Relaxed structures: Pm-3m KZnF3(110) on P-4m2 CdZnTe2(100) [zincblende (110)]

4 cells of KZnF3(110) on 3 of CdZnTe2(100), with [001] along [011]; the film is strained by −3.1% and −4.9% in the plane and +3.9% along its normal. The learned potential PET-MAD placed the film on the substrate, for up to three pairs of terminations. DFT then relaxed up to 6 Å on each side of the interface, with the rest of the substrate held and the rest of the film rigid, and the same atoms of each slab alone.

The interface (15 Cd, 84 F, 28 K, 30 Te and 43 Zn atoms), relaxed in r2SCAN+rVV10:
200
Lattice="4.4305 6.3806 0 -8.861 6.3806 0 0 0 56" pbc="T T F"
Te -2.219 4.465 7.012
Te 2.211 4.465 7.012
Te -2.219 10.846 7.012
Cd -4.434 5.92 7.731
Cd -0.004 5.92 7.731
Cd -4.434 12.3 7.731
Zn -2.218 3.23 9.318
Zn 2.213 3.23 9.318
Zn -2.218 9.61 9.318
Te -0.003 1.747 9.377
Te -4.434 8.128 9.377
Te -0.003 8.128 9.377
Cd 0 0 11.581
Te -2.215 4.653 11.581
Te 2.215 4.653 11.581
Cd -4.43 6.381 11.581
Cd 0 6.381 11.581
Te -2.215 11.034 11.581
Te 0 1.727 13.796
Zn -2.215 3.19 13.796
Zn 2.215 3.19 13.796
Te -4.431 8.108 13.796
Te 0 8.108 13.796
Zn -2.215 9.571 13.796
Cd 0 0 16.012
Te -2.215 4.653 16.012
Te 2.215 4.653 16.012
Cd -4.43 6.381 16.012
Cd 0 6.381 16.012
Te -2.215 11.034 16.012
Te 0 1.727 18.227
Zn -2.215 3.19 18.227
Zn 2.215 3.19 18.227
Te -4.431 8.108 18.227
Te 0 8.108 18.227
Zn -2.215 9.571 18.227
Cd 0 0 20.442
Te -2.215 4.653 20.442
Te 2.215 4.653 20.442
Cd -4.43 6.381 20.442
Cd 0 6.381 20.442
Te -2.215 11.034 20.442
Te -0.014 8.083 22.64
Zn -6.643 9.524 22.633
Zn -2.21 9.554 22.608
Te -0.044 1.726 22.676
Zn -2.259 3.2 22.654
Te -4.405 8.072 22.743
Te -6.649 4.892 24.641
Cd -0.062 6.316 24.832
Te -2.234 4.576 24.922
Te 2.166 4.597 24.852
Cd 4.303 6.397 24.91
Cd -4.319 6.422 25.076
Zn -2.215 9.486 26.434
Zn -2.289 2.772 26.864
Zn 2.094 3.02 26.927
Te -0.208 8.047 26.959
Te -0.02 1.487 27.279
Te -4.321 8.222 27.316
F 2.294 3.886 28.675
F -6.668 5.551 28.661
F -2.475 2.895 28.893
F -0.314 5.556 28.862
F -2.139 9.422 29.811
Zn -1.195 1.725 29.929
Zn 1.048 4.828 29.937
F 2.232 6.458 29.9
Zn -3.435 7.979 29.897
K -4.475 11.252 29.879
Zn -5.662 4.787 30.04
K -6.708 7.926 30.124
F -4.375 6.285 30.152
K 0.021 7.879 30.224
F 0.056 3.135 30.315
K -2.185 4.863 30.298
F -4.478 8.863 31.341
F -0.05 0.713 31.392
F -4.51 3.923 31.399
F -2.276 7.265 31.436
F 2.239 4.125 31.472
F -2.23 2.359 31.597
F -6.697 5.517 31.573
F 0.023 5.621 31.629
F -6.692 8.01 32.891
Zn -5.607 9.629 32.926
Zn -3.39 3.222 32.966
K -0.047 3.242 32.978
F -2.333 4.857 32.975
Zn -7.846 6.42 32.954
K -4.504 6.421 32.983
Zn -1.176 6.429 32.973
K 2.174 6.409 32.964
F -0.101 8.042 33.028
K -2.293 9.595 32.993
F -4.466 11.175 33.058
F -0.072 0.841 34.438
F -2.287 2.436 34.438
F -4.503 4.031 34.438
F 2.143 4.031 34.438
F -6.718 5.626 34.438
F -0.072 5.626 34.438
F -2.287 7.221 34.438
F -4.503 8.816 34.438
Zn -1.18 1.638 35.92
F -0.072 3.233 35.92
Zn -5.61 4.829 35.92
K -2.287 4.829 35.92
Zn 1.036 4.829 35.92
F -4.503 6.424 35.92
F 2.143 6.424 35.92
K -6.718 8.019 35.92
Zn -3.395 8.019 35.92
K -0.072 8.019 35.92
F -2.287 9.614 35.92
K -4.503 11.209 35.92
F -0.072 0.841 37.403
F -2.287 2.436 37.403
F -4.503 4.031 37.403
F 2.143 4.031 37.403
F -6.718 5.626 37.403
F -0.072 5.626 37.403
F -2.287 7.221 37.403
F -4.503 8.816 37.403
Zn -3.395 3.233 38.885
K -0.072 3.233 38.885
F -2.287 4.829 38.885
Zn -7.825 6.424 38.885
K -4.503 6.424 38.885
Zn -1.18 6.424 38.885
K 2.143 6.424 38.885
F -6.718 8.019 38.885
F -0.072 8.019 38.885
Zn -5.61 9.614 38.885
K -2.287 9.614 38.885
F -4.503 11.209 38.885
F -0.072 0.841 40.368
F -2.287 2.436 40.368
F -4.503 4.031 40.368
F 2.143 4.031 40.368
F -6.718 5.626 40.368
F -0.072 5.626 40.368
F -2.287 7.221 40.368
F -4.503 8.816 40.368
Zn -1.18 1.638 41.85
F -0.072 3.233 41.85
Zn -5.61 4.829 41.85
K -2.287 4.829 41.85
Zn 1.036 4.829 41.85
F -4.503 6.424 41.85
F 2.143 6.424 41.85
K -6.718 8.019 41.85
Zn -3.395 8.019 41.85
K -0.072 8.019 41.85
F -2.287 9.614 41.85
K -4.503 11.209 41.85
F -0.072 0.841 43.333
F -2.287 2.436 43.333
F -4.503 4.031 43.333
F 2.143 4.031 43.333
F -6.718 5.626 43.333
F -0.072 5.626 43.333
F -2.287 7.221 43.333
F -4.503 8.816 43.333
Zn -3.397 3.234 44.818
K -0.048 3.218 44.79
F -2.295 4.833 44.814
Zn -7.828 6.424 44.818
K -4.479 6.408 44.79
Zn -1.182 6.424 44.818
K 2.167 6.408 44.79
F -6.726 8.023 44.814
F -0.08 8.023 44.814
Zn -5.613 9.614 44.818
K -2.263 9.598 44.79
F -4.51 11.213 44.814
F -2.188 2.362 46.156
F -6.619 5.553 46.156
F 0.027 5.553 46.156
F -4.403 8.743 46.156
F -0.002 0.786 46.401
F -4.432 3.976 46.401
F 2.214 3.976 46.401
F -2.217 7.167 46.401
Zn -1.209 1.653 47.745
Zn -5.64 4.843 47.745
Zn 1.006 4.843 47.745
Zn -3.425 8.034 47.745
K -2.173 4.722 47.8
K -6.604 7.912 47.8
K 0.042 7.912 47.8
K -4.389 11.102 47.8
F 0.186 3.049 47.881
F -4.244 6.239 47.881
F 2.401 6.239 47.881
F -2.029 9.429 47.881
F -2.357 2.476 48.973
F -6.787 5.666 48.973
F -0.142 5.666 48.973
F -4.572 8.857 48.973

The strained slab of Pm-3m KZnF3(110) alone (84 F, 28 K and 28 Zn atoms), relaxed in r2SCAN+rVV10:
140
Lattice="4.4305 6.3806 0 -8.861 6.3806 0 0 0 33.6" pbc="T T F"
F -2.38 2.481 6.731
F -6.811 5.671 6.731
F -0.165 5.671 6.731
F -4.595 8.861 6.731
F 0.165 3.055 7.799
F -4.265 6.246 7.799
F 2.381 6.246 7.799
F -2.05 9.436 7.799
Zn -1.224 1.656 7.947
K -2.193 4.726 7.865
Zn -5.655 4.846 7.947
Zn 0.991 4.846 7.947
K -6.624 7.916 7.865
K 0.022 7.916 7.865
Zn -3.439 8.037 7.947
K -4.409 11.107 7.865
F -0.006 0.78 9.272
F -4.437 3.97 9.272
F 2.209 3.97 9.272
F -2.221 7.161 9.272
F -2.194 2.359 9.545
F -6.625 5.55 9.545
F 0.021 5.55 9.545
F -4.409 8.74 9.545
Zn -3.412 3.236 10.863
K -0.064 3.223 10.912
F -2.315 4.838 10.877
Zn -7.843 6.426 10.863
K -4.494 6.413 10.912
Zn -1.197 6.426 10.863
K 2.151 6.413 10.912
F -6.746 8.029 10.877
F -0.1 8.029 10.877
Zn -5.627 9.616 10.863
K -2.279 9.604 10.912
F -4.531 11.219 10.877
F -0.087 0.843 12.353
F -2.303 2.438 12.353
F -4.518 4.034 12.353
F 2.128 4.034 12.353
F -6.733 5.629 12.353
F -0.087 5.629 12.353
F -2.303 7.224 12.353
F -4.518 8.819 12.353
Zn -1.195 1.641 13.836
F -0.087 3.236 13.836
Zn -5.625 4.831 13.836
K -2.303 4.831 13.836
Zn 1.02 4.831 13.836
F -4.518 6.426 13.836
F 2.128 6.426 13.836
K -6.733 8.022 13.836
Zn -3.41 8.022 13.836
K -0.087 8.022 13.836
F -2.303 9.617 13.836
K -4.518 11.212 13.836
F -0.087 0.843 15.318
F -2.303 2.438 15.318
F -4.518 4.034 15.318
F 2.128 4.034 15.318
F -6.733 5.629 15.318
F -0.087 5.629 15.318
F -2.303 7.224 15.318
F -4.518 8.819 15.318
Zn -3.41 3.236 16.801
K -0.087 3.236 16.801
F -2.303 4.831 16.801
Zn -7.841 6.426 16.801
K -4.518 6.426 16.801
Zn -1.195 6.426 16.801
K 2.128 6.426 16.801
F -6.733 8.022 16.801
F -0.087 8.022 16.801
Zn -5.625 9.617 16.801
K -2.303 9.617 16.801
F -4.518 11.212 16.801
F -0.087 0.843 18.283
F -2.303 2.438 18.283
F -4.518 4.034 18.283
F 2.128 4.034 18.283
F -6.733 5.629 18.283
F -0.087 5.629 18.283
F -2.303 7.224 18.283
F -4.518 8.819 18.283
Zn -1.195 1.641 19.766
F -0.087 3.236 19.766
Zn -5.625 4.831 19.766
K -2.303 4.831 19.766
Zn 1.02 4.831 19.766
F -4.518 6.426 19.766
F 2.128 6.426 19.766
K -6.733 8.022 19.766
Zn -3.41 8.022 19.766
K -0.087 8.022 19.766
F -2.303 9.617 19.766
K -4.518 11.212 19.766
F -0.087 0.843 21.248
F -2.303 2.438 21.248
F -4.518 4.034 21.248
F 2.128 4.034 21.248
F -6.733 5.629 21.248
F -0.087 5.629 21.248
F -2.303 7.224 21.248
F -4.518 8.819 21.248
Zn -3.413 3.236 22.734
K -0.063 3.22 22.706
F -2.31 4.835 22.729
Zn -7.843 6.427 22.734
K -4.494 6.411 22.706
Zn -1.197 6.427 22.734
K 2.152 6.411 22.706
F -6.741 8.026 22.729
F -0.095 8.026 22.729
Zn -5.628 9.617 22.734
K -2.279 9.601 22.706
F -4.526 11.216 22.729
F -2.204 2.365 24.071
F -6.634 5.556 24.071
F 0.012 5.556 24.071
F -4.419 8.746 24.071
F -0.017 0.789 24.316
F -4.447 3.979 24.316
F 2.198 3.979 24.316
F -2.232 7.169 24.316
Zn -1.225 1.656 25.66
K -2.189 4.724 25.716
Zn -5.655 4.846 25.66
Zn 0.991 4.846 25.66
K -6.619 7.915 25.716
K 0.027 7.915 25.716
Zn -3.44 8.037 25.66
K -4.404 11.105 25.716
F 0.171 3.051 25.797
F -4.26 6.242 25.797
F 2.386 6.242 25.797
F -2.044 9.432 25.797
F -2.372 2.479 26.889
F -6.803 5.669 26.889
F -0.157 5.669 26.889
F -4.587 8.859 26.889

The interface (15 Cd, 84 F, 28 K, 30 Te and 43 Zn atoms), relaxed in r2SCAN+rVV10:
200
Lattice="4.4305 6.3806 0 -8.861 6.3806 0 0 0 56" pbc="T T F"
Te -0.002 1.645 6.766
Te -4.432 8.025 6.766
Te -0.002 8.025 6.766
Zn -2.219 2.778 7.554
Zn -6.649 9.159 7.554
Zn -2.218 9.159 7.554
Cd 0.002 0.088 9.109
Cd -4.429 6.468 9.109
Cd 0.001 6.468 9.109
Te -2.216 4.718 9.279
Te 2.215 4.718 9.279
Te -2.216 11.098 9.279
Te 0 1.727 11.434
Zn -2.215 3.19 11.434
Zn 2.215 3.19 11.434
Te -4.431 8.108 11.434
Te 0 8.108 11.434
Zn -2.215 9.571 11.434
Cd 0 0 13.649
Te -2.215 4.653 13.649
Te 2.215 4.653 13.649
Cd -4.43 6.381 13.649
Cd 0 6.381 13.649
Te -2.215 11.034 13.649
Te 0 1.727 15.865
Zn -2.215 3.19 15.865
Zn 2.215 3.19 15.865
Te -4.431 8.108 15.865
Te 0 8.108 15.865
Zn -2.215 9.571 15.865
Cd 0 0 18.08
Te -2.215 4.653 18.08
Te 2.215 4.653 18.08
Cd -4.43 6.381 18.08
Cd 0 6.381 18.08
Te -2.215 11.034 18.08
Te 0 1.727 20.295
Zn -2.215 3.19 20.295
Zn 2.215 3.19 20.295
Te -4.431 8.108 20.295
Te 0 8.108 20.295
Zn -2.215 9.571 20.295
Te 2.209 4.675 22.447
Te -2.207 4.662 22.503
Cd -4.424 6.397 22.535
Cd -0.015 6.431 22.541
Cd -4.391 12.705 22.462
Te -2.187 10.989 22.591
Te 0.064 1.731 24.613
Zn -6.554 9.546 24.602
Zn -2.145 3.162 24.688
Te -4.371 8.025 24.838
Te -0.025 8.193 24.771
Zn -2.28 9.65 24.942
Cd 0.03 5.922 26.3
Cd 4.286 6.306 26.663
Te 2.273 4.478 26.788
Cd -4.274 5.968 26.765
Te -2.069 4.313 27.031
Te -2.319 11.124 27.212
F -3.445 6.626 28.825
F 3.561 6.642 28.916
F -0.542 9.296 29.141
F 1.344 2.934 29.263
F 1.007 5.767 29.923
Zn -1.956 10.318 29.973
K -5.463 10.549 30.135
K -1.165 7.201 30.212
Zn 2.302 7.23 30.244
F -3.38 8.978 30.154
Zn 0.171 3.979 30.279
F -5.559 5.711 30.321
Zn -4.362 7.283 30.331
F -1.239 2.594 30.368
K -3.263 4.181 30.35
K -7.731 7.167 30.392
F -1.018 4.962 31.593
F 1.074 7.964 31.621
F -5.525 8.142 31.617
F -3.298 11.217 31.615
F 3.292 6.41 31.773
F -3.284 6.513 31.805
F -1.117 9.668 31.784
F 1.113 3.391 31.93
F -3.199 4.018 33.136
K -1.037 2.426 33.219
K -5.484 5.604 33.192
Zn -2.112 5.633 33.198
F -7.666 7.222 33.16
F -1.026 7.228 33.248
Zn -6.561 8.834 33.213
Zn 0.067 8.826 33.158
K -3.235 8.87 33.193
Zn -4.328 11.985 33.161
K 1.189 5.657 33.271
F -5.433 10.406 33.269
F 1.197 3.236 34.669
F -1.018 4.831 34.669
F -3.234 6.426 34.669
F 3.412 6.426 34.669
F -5.449 8.021 34.669
F 1.197 8.021 34.669
F -1.018 9.617 34.669
F -3.234 11.212 34.669
F -1.018 2.438 36.152
K -3.234 4.033 36.152
Zn 0.089 4.033 36.152
F -5.449 5.629 36.152
F 1.197 5.629 36.152
K -7.664 7.224 36.152
Zn -4.341 7.224 36.152
K -1.018 7.224 36.152
Zn 2.304 7.224 36.152
F -3.234 8.819 36.152
K -5.449 10.414 36.152
Zn -2.126 10.414 36.152
F 1.197 3.236 37.634
F -1.018 4.831 37.634
F -3.234 6.426 37.634
F 3.412 6.426 37.634
F -5.449 8.021 37.634
F 1.197 8.021 37.634
F -1.018 9.617 37.634
F -3.234 11.212 37.634
K -1.018 2.438 39.117
F -3.234 4.033 39.117
K -5.449 5.629 39.117
Zn -2.126 5.629 39.117
K 1.197 5.629 39.117
F -7.664 7.224 39.117
F -1.018 7.224 39.117
Zn -6.556 8.819 39.117
K -3.234 8.819 39.117
Zn 0.089 8.819 39.117
F -5.449 10.414 39.117
Zn -4.341 12.009 39.117
F 1.197 3.236 40.6
F -1.018 4.831 40.6
F -3.234 6.426 40.6
F 3.412 6.426 40.6
F -5.449 8.021 40.6
F 1.197 8.021 40.6
F -1.018 9.617 40.6
F -3.234 11.212 40.6
F -1.018 2.438 42.082
K -3.234 4.033 42.082
Zn 0.089 4.033 42.082
F -5.449 5.629 42.082
F 1.197 5.629 42.082
K -7.664 7.224 42.082
Zn -4.341 7.224 42.082
K -1.018 7.224 42.082
Zn 2.304 7.224 42.082
F -3.234 8.819 42.082
K -5.449 10.414 42.082
Zn -2.126 10.414 42.082
F 1.197 3.236 43.565
F -1.018 4.831 43.565
F -3.234 6.426 43.565
F 3.412 6.426 43.565
F -5.449 8.021 43.565
F 1.197 8.021 43.565
F -1.018 9.617 43.565
F -3.234 11.212 43.565
K -1.042 2.454 45.022
F -3.226 4.029 45.045
K -5.473 5.644 45.022
Zn -2.124 5.628 45.05
K 1.173 5.644 45.022
F -7.656 7.22 45.045
F -1.011 7.22 45.045
Zn -6.554 8.819 45.05
K -3.257 8.835 45.022
Zn 0.092 8.819 45.05
F -5.441 10.41 45.045
Zn -4.339 12.009 45.05
F 1.098 3.309 46.388
F -3.333 6.5 46.388
F 3.313 6.5 46.388
F -1.117 9.69 46.388
F -1.089 4.886 46.633
F -5.519 8.076 46.633
F 1.127 8.076 46.633
F -3.304 11.266 46.633
Zn 0.119 4.019 47.976
K -3.347 4.14 48.032
Zn -4.311 7.209 47.976
Zn 2.334 7.209 47.976
K -7.778 7.331 48.032
K -1.132 7.331 48.032
Zn -2.096 10.399 47.976
K -5.563 10.521 48.032
F -1.276 2.623 48.113
F -5.707 5.813 48.113
F 0.939 5.813 48.113
F -3.492 9.004 48.113
F 1.266 3.196 49.205
F -3.164 6.386 49.205
F 3.482 6.386 49.205
F -0.949 9.576 49.205
